Ba3SrCo4Ge2N2 (C2)

This crystal was built from Sr2Co2GeN (Immm; itself a constructed crystal) by replacing 75% of the Sr by Ba in an ordered pattern.

Method
The DFT code relaxed the cell in r2SCAN, with the DFT code's soft PAW datasets, plane waves to 500 eV, Gaussian smearing of 0.1 eV. A copy was also relaxed with the hybrid HSE12 and PBEsol.

Computing times, on virtual CPUs of a shared AMD EPYC server
Method | k-points | One run
r2SCAN | 6×6×5 | 3.6 min on 1 CPU
PBEsol | 6×6×5 | 2.1 min on 1 CPU
r2SCAN+rVV10 | 6×6×5 | 2.1 min on 1 CPU
HSE12 | 6×6×5 | 3.3 min on 8 CPUs
One run is the wall time to compute the 12-atom cell from scratch, at fixed geometry with those k-points, plus any analysis of its bands, orbitals and charges, which differs between methods.

The properties listed below are for a state with no moment on Co. HSE12 tends to make a metal's bands too wide and its moments too large, so a GGA is often nearer to measurement. HSE12 is a refit of the screened hybrid HSE06, with more exact exchange. The density of states is a broadened average over interpolated bands, and can be 20% or more from the value at the Fermi level itself.

Structure
The crystal is monoclinic (C2). Its primitive cell in extended XYZ format, in Å:
12
Lattice="-2.0271 2.9982 -5.0592 2.0271 -2.9982 -5.0592 -4.0554 -5.9972 0" pbc="T T T"
N -1.996 -5.997 -5.031
N -2.059 0 -5.031
Co -2.014 -7.731 -5.016
Co -2.044 -1.737 -5.088
Co -2.011 -4.26 -5.088
Co -2.041 1.733 -5.016
Ge -4.056 -3.004 -5.051
Ge 0.001 -2.994 -5.051
Ba 0 0 -6.909
Ba -2.028 -2.999 -1.9
Ba 0 0 -3.171
Sr -2.028 -2.999 -8.359

Properties
Formation energy (eV/atom): r2SCAN gives −0.410, PBEsol gives −0.499
Volume per atom (Å³): r2SCAN gives 20.50, HSE12 gives 20.51, PBEsol gives 19.82
Bulk modulus (GPa): PBEsol gives 72
Density of states within 0.4 eV of E_F (states/eV per atom): r2SCAN gives 0.63, HSE12 gives 0.31, PBEsol gives 0.66
Shear modulus (GPa): PBEsol gives 31
Debye temperature from elasticity (K): PBEsol gives 271

It has no band gap in r2SCAN. It has none in HSE12 either.

Stability
At 0 K, r2SCAN finds no imaginary vibration at the zone centre. Its r2SCAN energy of mixing from Sr2Co2GeN and Ba2Co2GeN in the Immm structure is +10 meV/atom.